Relaxed surfaces of BaRb2Si2Te2O12 (R-3)

Miller indices refer to the conventional cell with roughly a = 5.0 Å, c = 37.7 Å. A slab's termination, or an adsorbate's site, needn't be the most stable one. Unless it was free, the lattice is the bulk crystal's, which may come from another functional.

A (0001) slab (1 Ba, 12 O, 2 Rb, 2 Si and 2 Te atoms), relaxed in r2SCAN+rVV10:
19
Lattice="5.0285 0 0 -2.5143 4.3548 0 0 0 27.1257" pbc="T T F"
Rb 0 0 7.986
O 3.037 0.078 9.622
O 1.064 1.686 9.622
O 3.442 2.591 9.622
Si 2.514 1.452 10.675
Te 0 2.903 10.681
O 1.957 0.081 11.728
O 3.98 1.654 11.728
O 1.606 2.619 11.728
Ba 0 0 13.563
O 0.908 1.735 15.398
O -1.466 2.701 15.398
O 0.557 4.274 15.398
Te 2.514 1.452 16.445
Si 0 2.903 16.451
O -0.928 1.764 17.504
O 1.451 2.669 17.504
O -0.523 4.277 17.504
Rb 0 0 19.14

A (11-20) slab (5 Ba, 60 O, 10 Rb, 10 Si and 10 Te atoms), relaxed in r2SCAN+rVV10 with the first 31 atoms held:
95
Lattice="8.7096 0 0 2.9032 12.2939 0 0 0 28.097" pbc="T T F"
O 2.984 8.351 12.049
O 8.63 1.835 12.092
O 6.089 1.835 12.443
O 5.486 8.351 12.464
O 2.701 1.835 12.581
O 8.949 8.351 12.604
O 7.019 3.943 12.979
O 4.557 10.459 13.001
O 1.772 3.943 13.119
O 9.879 10.459 13.139
O 4.274 3.943 13.534
O 7.338 10.459 13.49
Ba 0 0 14.048
Si 2.903 2.881 14.048
Te 5.806 2.887 14.048
Rb 8.71 5.613 14.048
Rb 2.903 6.681 14.048
Te 5.806 9.407 14.048
Si 8.71 9.413 14.048
O 4.275 1.835 14.607
O 7.339 8.351 14.563
O 1.734 1.835 14.958
O 9.841 8.351 14.978
O 7.055 1.835 15.096
O 4.594 8.351 15.118
O 2.664 3.943 15.493
O 8.912 10.459 15.516
O 6.127 3.943 15.633
O 5.524 10.459 15.654
O 8.629 3.943 16.048
O 2.983 10.459 16.005
O 6.763 2.853 7.634
O 2.008 2.672 7.778
Rb 2.78 8.284 7.767
Rb 8.922 4.487 7.885
O 4.716 10.284 7.851
O 9.793 10.342 8.063
O 4.244 3.932 8.568
Ba 8.637 0.027 8.881
O 7.333 10.995 8.866
O 7.423 8.62 8.993
Si 2.883 2.735 9.076
Te 5.716 2.873 9.104
Te 5.891 9.79 9.139
Si 8.721 9.882 9.134
O 4.249 1.69 9.438
O 9.73 8.465 9.933
O 4.745 8.46 10
O 1.803 1.613 10.106
O 6.959 1.764 10.13
O 2.567 3.866 10.36
O 6.129 3.964 10.605
O 8.956 10.613 10.658
O 5.499 10.582 10.791
O 8.617 3.877 10.907
O 2.993 10.438 10.926
Rb 7.473 6.679 11.006
Rb 4.165 5.81 11.126
Te 1.437 2.848 11.54
Ba 4.348 0.077 11.612
Si 7.265 2.87 11.552
Si 4.354 9.417 11.565
Te 10.17 9.402 11.552
Te 1.443 2.892 16.545
Si 7.259 2.877 16.532
Si 4.348 9.424 16.545
Ba 7.265 12.217 16.485
Te 10.176 9.446 16.557
Rb 7.448 6.484 16.971
Rb 4.14 5.615 17.091
O 8.62 1.856 17.171
O 2.996 8.416 17.19
O 6.114 1.712 17.306
O 2.657 1.681 17.439
O 5.483 8.33 17.492
O 9.046 8.428 17.737
O 4.654 10.529 17.967
O 9.809 10.681 17.991
O 6.868 3.834 18.097
O 1.883 3.829 18.164
O 7.364 10.604 18.659
Si 2.892 2.412 18.963
Te 5.722 2.504 18.958
Te 5.897 9.421 18.992
Si 8.73 9.559 19.021
O 4.19 3.674 19.104
O 4.28 1.299 19.231
Ba 2.976 12.267 19.216
O 7.369 8.362 19.529
O 1.82 1.952 20.034
O 6.897 2.01 20.246
Rb 2.691 7.807 20.212
Rb 8.833 4.01 20.33
O 9.605 9.622 20.319
O 4.85 9.441 20.463

A (11-20) slab (7 Ba, 84 O, 14 Rb, 14 Si and 14 Te atoms), relaxed in r2SCAN+rVV10 with the first 31 atoms held:
133
Lattice="8.7096 0 0 2.9032 12.2939 0 0 0 33.1255" pbc="T T F"
O 4.275 1.835 14.607
O 7.339 8.351 14.563
O 1.734 1.835 14.958
O 9.841 8.351 14.978
O 7.055 1.835 15.096
O 4.594 8.351 15.118
O 2.664 3.943 15.493
O 8.912 10.459 15.516
O 6.127 3.943 15.633
O 5.524 10.459 15.654
O 8.629 3.943 16.048
O 2.983 10.459 16.005
Ba 4.355 0 16.563
Te 1.452 2.887 16.563
Si 7.258 2.881 16.563
Rb 4.355 5.613 16.563
Rb 7.258 6.681 16.563
Si 4.355 9.413 16.563
Te 10.161 9.407 16.563
O 8.63 1.835 17.121
O 2.984 8.351 17.078
O 6.089 1.835 17.472
O 5.486 8.351 17.492
O 2.701 1.835 17.61
O 8.949 8.351 17.633
O 7.019 3.943 18.007
O 4.557 10.459 18.03
O 1.772 3.943 18.148
O 9.879 10.459 18.168
O 7.338 10.459 18.519
O 4.274 3.943 18.562
O 6.712 2.754 7.649
Rb 2.79 8.383 7.744
O 1.888 2.417 7.865
Rb 8.906 4.362 7.918
O 4.748 10.359 7.856
O 9.8 10.405 8.089
O 4.146 3.78 8.534
Ba 8.668 0.081 8.819
O 7.353 11.043 8.919
O 7.441 8.668 8.963
Si 2.814 2.584 9.127
Te 5.652 2.777 9.112
Te 5.91 9.837 9.146
Si 8.738 9.919 9.16
O 4.202 1.587 9.489
O 9.747 8.48 9.914
O 4.779 8.478 9.954
O 1.777 1.48 10.228
O 6.9 1.697 10.16
O 2.491 3.759 10.354
O 6.07 3.919 10.568
O 8.96 10.6 10.709
O 5.499 10.59 10.818
O 8.566 3.775 10.87
Rb 4.082 5.79 10.91
Rb 7.442 6.695 10.906
O 3.004 10.432 10.933
Te 1.37 2.777 11.591
Si 7.21 2.824 11.556
Si 4.369 9.415 11.558
Te 10.197 9.381 11.556
Ba 4.332 0.063 11.684
O 3.04 8.299 11.964
O 8.539 1.804 12.198
O 5.551 8.361 12.405
O 6.026 1.847 12.468
O 8.942 8.324 12.575
O 2.679 1.841 12.66
O 7.008 3.932 12.94
O 1.708 3.945 13.088
O 4.491 10.393 13.058
O 9.953 10.385 13.191
O 4.254 3.958 13.495
O 7.348 10.447 13.491
Rb 8.601 5.711 13.925
Rb 2.963 6.583 13.945
Te 5.812 9.387 14.049
Si 2.896 2.898 14.057
Te 5.79 2.91 14.054
Si 8.72 9.395 14.054
Ba 2.899 12.279 14.119
Ba 0.004 0.015 19.006
Si 2.892 2.899 19.071
Te 5.8 2.907 19.077
Te 5.823 9.384 19.071
Si 8.717 9.396 19.068
Rb 8.65 5.711 19.181
Rb 3.012 6.582 19.2
O 4.265 1.847 19.634
O 7.359 8.336 19.63
O 1.66 1.909 19.935
O 9.905 8.349 20.037
O 7.122 1.901 20.067
O 4.605 8.362 20.186
O 8.934 10.453 20.466
O 2.671 3.97 20.55
O 6.062 3.933 20.72
O 5.587 10.447 20.657
O 3.074 10.49 20.927
O 8.573 3.995 21.162
Ba 7.281 12.231 21.442
Te 10.242 9.517 21.534
Te 1.416 2.913 21.57
Si 7.244 2.879 21.568
Si 4.403 9.47 21.57
O 8.609 1.862 22.193
Rb 4.171 5.598 22.22
Rb 7.53 6.504 22.215
O 6.114 1.704 22.307
O 3.047 8.519 22.256
O 2.652 1.694 22.417
O 5.543 8.375 22.557
O 9.122 8.535 22.772
O 9.836 10.814 22.897
O 4.712 10.597 22.966
O 1.866 3.813 23.212
O 6.834 3.816 23.172
O 7.411 10.706 23.636
Si 2.875 2.375 23.966
Te 5.702 2.457 23.979
Te 5.961 9.517 24.014
Si 8.799 9.71 23.998
O 4.26 1.251 24.206
O 4.172 3.626 24.162
Ba 2.945 12.213 24.306
O 7.466 8.514 24.592
O 1.813 1.889 25.037
Rb 2.707 7.932 25.207
O 6.865 1.935 25.269
O 9.725 9.877 25.26
Rb 8.822 3.911 25.382
O 4.901 9.54 25.477

A (21-37) slab (7 Ba, 84 O, 14 Rb, 14 Si and 14 Te atoms), relaxed in r2SCAN+rVV10 with the first 57 atoms held:
133
Lattice="13.3042 0 0 6.6521 12.8798 0 0 0 27.5128" pbc="T T F"
O 10.491 5.454 11.707
O 8.579 12.279 11.701
Si 15.205 4.386 11.85
O 3.353 3.301 11.886
O 6.176 3.315 11.929
Te 13.304 11.27 11.999
Rb 7.602 7.321 12.083
O 14.907 10.197 12.108
Ba 12.354 1.472 12.185
O 13.918 5.608 12.2
O 17.441 10.216 12.17
O 3.149 5.628 12.263
Rb 10.453 8.504 12.288
Te 4.752 4.555 12.372
O 11.88 12.51 12.441
Si 16.155 11.439 12.521
O 14.702 12.523 12.484
O 9.477 3.546 12.67
O 7.565 10.37 12.663
O 5.74 5.945 13.278
O 17.131 12.769 13.272
Si 10.453 4.877 13.421
O 11.906 3.792 13.457
O 14.729 3.805 13.501
Te 8.553 11.761 13.57
Rb 16.155 7.812 13.654
O 10.155 10.688 13.679
O 12.69 10.707 13.741
Ba 7.602 1.963 13.756
O 9.167 6.099 13.772
O 11.702 6.119 13.834
Te 13.304 5.046 13.943
Rb 5.702 8.995 13.859
O 0.476 0.121 14.012
O 3.299 0.134 14.055
Si 11.404 11.93 14.092
O 4.725 4.037 14.241
O 16.117 10.861 14.234
O 5.728 0.38 14.843
O 14.292 6.436 14.85
O 7.154 4.283 15.028
Si 5.702 5.367 14.992
O 9.977 4.296 15.072
Te 17.105 12.251 15.141
Rb 11.404 8.302 15.225
O 18.708 11.179 15.25
Ba 2.851 2.454 15.327
O 4.415 6.59 15.343
O 7.938 11.198 15.312
O 6.95 6.609 15.405
Rb 14.255 9.486 15.43
Te 8.553 5.537 15.514
O 9.029 0.612 15.583
O 11.852 0.625 15.627
Si 6.652 12.42 15.663
O 13.278 4.528 15.812
O 11.366 11.352 15.805
O 8.903 9.848 7.274
Rb 19.538 12.619 7.572
O 10.647 1.882 7.982
Rb 4.164 4.615 8.2
O 2.247 2.47 8.496
O 13.451 9.974 8.468
O 12.674 4.132 8.646
O 17.536 10.559 8.847
Si 11.357 2.923 8.95
Te 9.508 10.272 8.9
Ba 8.615 0.603 9.09
O 10.228 4.348 9.054
O 11.035 9.147 9.124
O 10.965 11.541 9.124
O 5.95 2.908 9.246
O 12.858 1.865 9.33
O 8.143 11.574 9.348
Te 14.183 3.226 9.419
Si 12.302 10.421 9.435
Rb 15.399 8.702 9.595
Rb 12.174 6.632 9.721
O 15.122 4.813 10.034
O 13.217 11.941 10.193
Si 6.669 3.783 10.382
Ba 4.098 1.052 10.475
O 8.157 2.69 10.501
O 7.871 5.04 10.486
O 6.36 9.729 10.54
Te 18.142 10.865 10.529
O 10.874 2.677 10.573
O 5.37 5.089 10.622
O 8.858 9.691 10.603
Te 9.508 4.039 10.807
O 16.662 12.077 10.912
O 19.5 12.103 10.88
Si 7.656 10.959 10.959
O 12.374 9.861 11.076
O 14.279 2.963 11.276
O 0.925 0.964 16.237
O 9.483 6.946 16.437
O 5.195 4.73 16.601
O 15.661 4.703 16.633
Si 14.201 5.848 16.554
Te 12.349 12.767 16.706
O 4.33 1.25 16.94
O 12.999 7.115 16.91
O 16.487 11.717 16.89
O 7.048 1.237 17.012
Ba 11.107 2.875 17.038
Te 3.715 5.941 16.983
O 15.497 7.078 16.973
O 13.986 11.767 17.027
Si 8.536 0.144 17.131
O 8.64 4.865 17.32
O 6.735 11.993 17.479
Rb 9.683 10.174 17.792
Rb 6.458 8.104 17.918
Te 1.022 0.7 18.093
Si 9.555 6.385 18.077
O 2.347 2.062 18.183
O 13.714 5.232 18.165
O 9.255 1.019 18.267
Ba 6.59 3.324 18.422
O 10.891 5.266 18.389
O 10.822 7.66 18.389
O 11.629 12.458 18.459
Si 3.848 1.003 18.563
Te 12.349 6.535 18.613
O 4.321 6.248 18.666
O 9.183 12.675 18.867
O 12.958 1.456 19.017
O 8.406 6.833 19.045
Rb 17.692 12.192 19.313
O 4.558 2.045 19.531
Rb 2.319 4.187 19.941
O 12.954 6.958 20.239

A (11-26) slab (5 Ba, 60 O, 10 Rb, 10 Si and 10 Te atoms), relaxed in r2SCAN+rVV10 with the first 33 atoms held:
95
Lattice="8.7096 0 0 2.9032 13.2825 0 0 0 27.3334" pbc="T T F"
Te 5.806 8.707 11.511
Si 8.71 8.712 11.514
O 7.339 7.534 11.588
O 6.089 0.402 11.813
O 2.701 0.35 11.941
O 9.841 7.377 11.972
O 4.594 7.324 12.102
Rb 4.355 4.243 12.402
Ba 2.903 11.379 12.604
Rb 7.258 5.232 12.806
O 7.019 2.151 13.107
O 1.772 2.098 13.237
O 8.912 9.125 13.268
O 5.524 9.073 13.395
O 4.274 1.941 13.621
Si 2.903 0.763 13.695
Te 5.806 0.768 13.697
O 2.983 8.94 13.72
Si 4.355 7.761 13.841
Te 10.161 7.755 13.839
O 7.178 12.866 13.815
O 2.984 6.582 13.915
O 4.637 12.733 14.14
O 5.486 6.425 14.299
O 9.959 12.681 14.268
O 8.949 6.372 14.429
Rb 8.71 3.291 14.729
Ba 7.258 10.427 14.931
Rb 2.903 4.28 15.134
O 2.664 1.199 15.434
O 6.127 1.146 15.564
O 4.557 8.173 15.595
O 9.879 8.121 15.722
Rb 7.07 9.107 7.584
O 6.754 3.207 7.734
O 1.914 2.961 7.919
Ba 0.174 0.127 8.19
O 9.125 10.977 8.278
O 5.231 10.937 8.433
O 4.25 1.395 8.891
Rb 8.796 4.661 8.948
O 3.066 8.932 8.858
O 4.238 3.786 9.02
Si 2.893 2.546 9.078
Te 5.731 2.599 9.091
Te 10.184 9.927 9.349
Si 4.356 10.021 9.403
O 1.908 1.055 9.629
O 6.954 1.175 9.599
O 5.367 8.508 9.622
O 2.917 11.204 9.572
O 9.047 8.387 9.658
Rb 3.036 6.416 10.066
Ba 7.081 12.306 10.295
O 2.573 3.084 10.688
O 6.149 3.039 10.874
O 8.613 2.841 11.133
O 4.669 10.254 11.058
O 9.818 10.09 11.177
O 7.349 9.882 11.275
Te 1.431 1.684 11.414
Si 7.255 1.669 11.407
O 8.61 0.511 11.485
O 8.602 1.003 15.976
O 7.348 7.978 15.965
Te 4.333 13.127 16.042
Si 10.165 13.121 16.04
Te 5.828 6.814 16.18
Si 8.693 6.828 16.176
O 2.818 11.929 16.201
O 7.335 5.63 16.313
O 9.039 11.748 16.281
O 5.54 11.658 16.402
O 9.754 5.407 16.532
O 4.645 5.356 16.631
Ba 3.205 9.384 17.619
O 6.878 0.133 17.81
Rb 4.156 2.163 17.774
O 1.917 0.116 17.866
O 9.024 7.23 17.882
O 7.212 10.644 17.858
O 5.354 7.185 17.986
Si 5.838 11.796 18.093
Te 8.663 11.843 18.125
O 2.904 4.54 18.155
Si 4.316 5.706 18.296
Te 1.462 5.768 18.354
Rb 7.273 3.633 18.47
O 3.008 6.873 18.656
O 7.133 12.865 18.701
O 4.79 10.997 18.962
O 9.837 10.944 19.162
O 5.151 4.851 19.322
O 9.26 4.964 19.67
Rb 3.107 12.806 20.006

A (2 1 -3 10) slab (7 Ba, 84 O, 14 Rb, 14 Si and 14 Te atoms), relaxed in r2SCAN+rVV10 with the first 56 atoms held:
133
Lattice="13.3042 0 0 1.9006 13.4626 0 0 0 27.549" pbc="T T F"
Te 8.553 12.392 11.694
O 9.477 4.128 11.759
O 10.155 11.339 11.928
O 5.228 0.213 11.989
O 8.05 0.231 12.03
O 12.69 11.366 11.988
O 5.74 6.582 12.084
Rb 2.851 8.48 12.239
Si 11.404 12.621 12.193
Si 10.453 5.538 12.35
Rb 5.702 9.679 12.304
O 11.906 4.465 12.513
O 2.813 11.576 12.459
O 1.424 4.483 12.554
O 9.167 6.793 12.555
O 11.702 6.819 12.615
O 10.479 0.567 12.784
Te 13.304 5.766 12.849
Ba 7.602 2.683 13.023
Te 3.801 13.063 13.197
O 4.725 4.799 13.262
O 5.404 12.01 13.431
O 0.476 0.883 13.492
O 3.299 0.902 13.533
O 7.938 12.036 13.491
O 14.292 7.253 13.587
Rb 11.404 9.15 13.742
Si 6.652 13.291 13.696
Rb 14.255 10.349 13.807
Si 5.702 6.208 13.853
O 7.154 5.135 14.016
O 11.366 12.247 13.962
O 9.977 5.154 14.057
O 4.415 7.463 14.058
O 6.95 7.49 14.118
O 5.728 1.238 14.287
Te 8.553 6.437 14.352
Ba 2.851 3.354 14.526
Te 10.453 0.271 14.7
O 13.278 5.47 14.765
O 13.956 12.681 14.934
O 9.029 1.554 14.995
O 11.852 1.573 15.036
O 3.187 12.707 14.994
O 9.541 7.924 15.09
Si 13.304 0.5 15.199
Rb 6.652 9.821 15.245
Rb 9.503 11.02 15.31
Si 14.255 6.879 15.356
O 2.403 5.806 15.519
O 6.614 12.918 15.465
O 5.226 5.825 15.56
O 12.968 8.134 15.561
O 2.199 8.161 15.621
O 0.976 1.909 15.79
Te 3.801 7.108 15.855
Rb 1.618 11.034 7.062
O 4.161 10.285 7.257
O 8.75 10.746 8.323
O 6.071 2.637 8.643
Ba 8.192 0.75 8.702
Rb 12.766 5.353 8.696
O 12.745 11.182 8.725
Te 4.797 11.022 8.771
O 6.222 12.312 8.778
O 10.681 3.348 8.932
O 3.388 12.344 8.982
O 7.878 5.019 9.132
O 6.326 9.931 9.074
Si 7.576 11.238 9.238
O 5.435 5.173 9.548
Si 6.593 3.83 9.573
Rb 10.588 9.473 9.807
O 8.401 12.845 9.824
O 1.182 3.772 9.934
Te 9.444 4.25 9.915
Ba 3.994 1.43 10.033
O 8.159 2.837 10.043
Rb 7.49 7.547 10.189
Te 13.373 11.86 10.297
O 10.413 5.843 10.374
O 1.626 10.752 10.357
O 4.125 10.673 10.506
O 11.874 13.063 10.485
O 14.735 13.149 10.476
Si 2.907 11.979 10.698
O 3.117 6.03 10.908
O 7.658 10.862 10.919
Si 1.913 4.767 10.964
O 13.917 6.088 11.036
O 3.401 3.695 11.18
O 6.113 3.656 11.201
O 3.851 13.371 11.257
Te 4.744 5.066 11.366
Ba 12.707 2.181 11.538
Te 5.669 0.956 16.232
O 8.493 6.115 16.256
O 4.285 2.312 16.355
O 7.032 2.321 16.425
Ba 11.013 3.793 16.366
O 4.75 8.669 16.489
O 11.719 13.343 16.456
Si 8.495 1.245 16.589
O 9.222 13.438 16.593
Si 9.463 7.503 16.86
O 13.754 6.422 17.013
O 8.284 8.814 16.987
O 0.026 0.181 17.065
O 10.896 6.333 17.062
O 10.751 8.725 17.117
Te 12.294 7.601 17.263
Te 0.985 1.798 17.647
O 9.304 2.157 17.625
O 2.33 3.129 17.627
Rb 4.791 11.856 17.567
O 3.953 6.801 17.729
Ba 6.093 4.663 17.802
O 4.902 0.665 17.944
Rb 1.633 9.885 17.914
Si 3.781 2.112 18.033
Si 4.794 8.35 18.203
O 6.161 9.654 18.289
O 12.835 2.606 18.383
O 2.47 0.909 18.468
O 8.96 7.148 18.54
Te 7.598 8.534 18.738
O 6.134 7.298 18.776
Rb 11.002 0.477 18.858
O 12.803 8.298 18.858
O 4.591 3.09 18.963
O 3.755 9.141 19.06
O 8.286 9.253 20.236
Rb 10.705 8.088 20.632

A (21-34) slab (7 Ba, 84 O, 14 Rb, 14 Si and 14 Te atoms), relaxed in r2SCAN+rVV10 with the first 57 atoms held:
133
Lattice="12.6321 0 0 2.0017 13.1528 0 0 0 28.1479" pbc="T T F"
O 8.813 6.009 11.753
O 9.183 8.517 11.817
Te 10.49 9.938 11.79
Rb 6.169 0.022 11.851
O 10.226 1.301 11.959
O 1.405 1.735 12.096
Rb 5.463 3.014 12.204
O 4.45 7.672 12.238
Te 3.143 6.25 12.265
O 4.82 10.18 12.303
O 3.244 0.429 12.811
O 10.448 3.724 12.771
O 10.865 6.516 12.816
Si 3.471 9.084 12.804
Ba 13.633 12.344 12.838
Si 9.161 2.451 12.872
O 1.767 5.019 12.86
O 2.184 7.811 12.904
O 9.388 11.106 12.865
O 7.812 1.355 13.373
O 8.182 3.863 13.438
Te 9.489 5.285 13.411
Rb 7.169 8.521 13.472
O 11.227 9.8 13.58
O 2.406 10.234 13.716
Rb 6.463 11.512 13.824
Te 2.142 1.596 13.885
O 3.449 3.018 13.858
O 3.819 5.526 13.923
O 9.864 1.862 14.436
Si 2.47 4.43 14.424
O 4.245 8.928 14.431
O 11.449 12.223 14.392
O 0.766 0.365 14.48
O 1.183 3.157 14.525
O 8.387 6.452 14.485
Ba 12.632 7.69 14.458
Si 10.162 10.95 14.492
Te 8.488 0.631 15.031
O 8.813 9.854 14.993
Rb 6.169 3.867 15.092
O 9.183 12.361 15.058
O 10.226 5.146 15.2
O 1.405 5.58 15.337
Rb 5.463 6.859 15.445
O 2.818 0.872 15.543
Te 3.143 10.095 15.506
O 4.45 11.517 15.479
O 10.448 7.569 16.012
Si 3.471 12.929 16.045
O 7.386 1.798 16.105
Ba 11.631 3.036 16.079
O 3.244 4.274 16.052
Si 9.161 6.296 16.112
O 1.767 8.864 16.101
O 10.865 10.361 16.056
O 2.184 11.656 16.145
O 3.326 1.755 7.42
O 9.48 5.279 7.571
Rb 9.943 9.697 7.577
O 11.745 7.416 7.852
Rb 2.199 12.869 8.056
O 4.083 6.267 8.599
Te 10.556 6.272 8.63
O 12.137 10.838 8.569
O 4.041 10.409 9.043
Te 3.205 2.426 9.071
O 10.478 2.566 9.163
O 4.581 3.743 9.151
O 2.213 4.052 9.445
Rb 7.321 4.546 9.405
Si 3.545 5.207 9.621
O 9.387 7.366 9.602
Rb 5.703 8.01 9.61
Ba 13.619 8.58 9.632
O 1.746 1.299 9.689
Si 11.536 11.687 9.781
O 10.399 13.105 9.752
O 12.77 12.976 9.894
O 9.979 10.715 10.117
Te 9.629 1.357 10.202
O 11.194 5.861 10.369
O 2.3 6.333 10.528
O 5.426 12.338 10.611
O 3.871 1.634 10.679
Te 4.078 11.004 10.759
O 8.371 2.517 11.124
O 11.438 8.341 11.116
Si 2.487 0.64 11.196
O 4.284 5.135 11.177
O 3.109 12.538 11.229
Ba 12.699 3.805 11.279
Si 10.103 7.134 11.332
O 2.716 9.724 11.288
O 12.02 11.04 11.294
O 7.804 5.271 16.572
Te 9.515 9.117 16.651
O 9.258 0.531 16.809
O 0.311 0.912 16.787
O 8.196 7.704 16.751
Te 2.165 5.428 17.126
O 3.827 9.363 17.147
O 3.434 6.902 17.294
Rb 7.257 12.721 17.291
O 0.67 4.277 17.534
O 9.912 5.595 17.635
O 1.083 6.957 17.597
Si 2.376 8.267 17.58
Si 8.048 1.672 17.667
O 8.584 10.298 17.846
O 4.145 12.89 17.754
O 9.376 2.821 17.884
Ba 12.573 11.433 18.044
O 7.002 3.239 18.067
Te 8.421 4.461 18.177
O 10.421 8.789 18.34
Te 0.854 0.93 18.597
O 7.293 0.77 18.695
O 2.651 4.633 18.793
O 12.404 2.456 18.872
O 1.859 9.031 18.875
Si 1.081 3.713 19.113
O 2.122 2.228 19.235
Si 9.582 10.002 19.289
Ba 11.848 6.64 19.357
Rb 6.901 7.765 19.365
O 10.679 11.102 19.538
Rb 4.871 2.862 19.649
O 2.021 12.811 19.579
Rb 3.8 10.654 19.65
O 8.109 5.261 19.76
O 13.057 4.621 20.224
O 8.664 9.359 20.381

A (21-34) slab (7 Ba, 84 O, 14 Rb, 14 Si and 14 Te atoms), relaxed in r2SCAN+rVV10 with the first 57 atoms held:
133
Lattice="12.6321 0 0 2.0017 13.1528 0 0 0 28.1479" pbc="T T F"
O 8.813 6.009 11.753
O 9.183 8.517 11.817
Te 10.49 9.938 11.79
Rb 6.169 0.022 11.851
O 10.226 1.301 11.959
O 1.405 1.735 12.096
Rb 5.463 3.014 12.204
O 4.45 7.672 12.238
Te 3.143 6.25 12.265
O 4.82 10.18 12.303
O 3.244 0.429 12.811
O 10.448 3.724 12.771
O 10.865 6.516 12.816
Si 3.471 9.084 12.804
Ba 13.633 12.344 12.838
Si 9.161 2.451 12.872
O 1.767 5.019 12.86
O 2.184 7.811 12.904
O 9.388 11.106 12.865
O 7.812 1.355 13.373
O 8.182 3.863 13.438
Te 9.489 5.285 13.411
Rb 7.169 8.521 13.472
O 11.227 9.8 13.58
O 2.406 10.234 13.716
Rb 6.463 11.512 13.824
Te 2.142 1.596 13.885
O 3.449 3.018 13.858
O 3.819 5.526 13.923
O 9.864 1.862 14.436
Si 2.47 4.43 14.424
O 4.245 8.928 14.431
O 11.449 12.223 14.392
O 0.766 0.365 14.48
O 1.183 3.157 14.525
O 8.387 6.452 14.485
Ba 12.632 7.69 14.458
Si 10.162 10.95 14.492
Te 8.488 0.631 15.031
O 8.813 9.854 14.993
Rb 6.169 3.867 15.092
O 9.183 12.361 15.058
O 10.226 5.146 15.2
O 1.405 5.58 15.337
Rb 5.463 6.859 15.445
O 2.818 0.872 15.543
Te 3.143 10.095 15.506
O 4.45 11.517 15.479
O 10.448 7.569 16.012
Si 3.471 12.929 16.045
O 7.386 1.798 16.105
Ba 11.631 3.036 16.079
O 3.244 4.274 16.052
Si 9.161 6.296 16.112
O 1.767 8.864 16.101
O 10.865 10.361 16.056
O 2.184 11.656 16.145
O 3.335 1.751 7.421
O 9.352 5.456 7.499
Rb 9.94 9.633 7.596
O 11.746 7.425 7.876
Rb 2.195 12.853 8.051
Te 10.575 6.221 8.613
O 4.097 6.262 8.608
O 12.133 10.839 8.579
O 4.046 10.406 9.042
Te 3.209 2.424 9.072
O 10.447 2.589 9.163
O 4.586 3.737 9.16
O 2.218 4.05 9.444
Rb 7.331 4.553 9.365
Si 3.553 5.202 9.626
O 9.432 7.345 9.613
Rb 5.728 8.01 9.59
Ba 13.597 8.567 9.61
O 1.747 1.295 9.688
Si 11.522 11.692 9.781
O 10.388 13.112 9.761
O 12.761 12.989 9.88
O 9.974 10.719 10.119
Te 9.62 1.364 10.202
O 11.214 5.879 10.412
O 2.304 6.329 10.53
O 5.424 12.335 10.615
O 3.869 1.631 10.683
Te 4.075 11.001 10.758
O 8.367 2.519 11.137
O 11.453 8.359 11.134
Si 2.485 0.638 11.192
O 4.283 5.129 11.187
O 3.107 12.537 11.231
Ba 12.696 3.817 11.261
Si 10.111 7.127 11.306
O 2.713 9.724 11.29
O 12.004 11.068 11.305
O 7.801 5.268 16.581
Te 9.513 9.118 16.642
O 9.257 0.534 16.817
O 0.309 0.91 16.791
O 8.197 7.705 16.759
Te 2.165 5.431 17.122
O 3.824 9.365 17.153
O 3.434 6.904 17.302
Rb 7.239 12.747 17.263
O 0.664 4.286 17.54
O 9.91 5.599 17.644
O 1.084 6.96 17.596
Si 2.374 8.27 17.58
Si 8.065 1.675 17.659
O 8.573 10.308 17.831
O 4.145 12.891 17.758
O 9.386 2.827 17.883
Ba 12.597 11.414 18.016
O 7.013 3.218 18.08
Te 8.422 4.461 18.181
O 10.41 8.807 18.349
Te 0.855 0.932 18.598
O 7.319 0.768 18.702
O 2.647 4.638 18.794
O 12.406 2.458 18.876
O 1.846 9.04 18.869
Si 1.079 3.716 19.113
O 2.123 2.232 19.234
Ba 11.854 6.635 19.341
Si 9.566 10.033 19.265
Rb 6.905 7.781 19.35
O 10.662 11.14 19.511
Rb 4.843 2.941 19.649
Rb 3.8 10.657 19.647
O 2.019 12.812 19.579
O 8.087 5.263 19.759
O 13.06 4.622 20.23
O 8.648 9.417 20.377
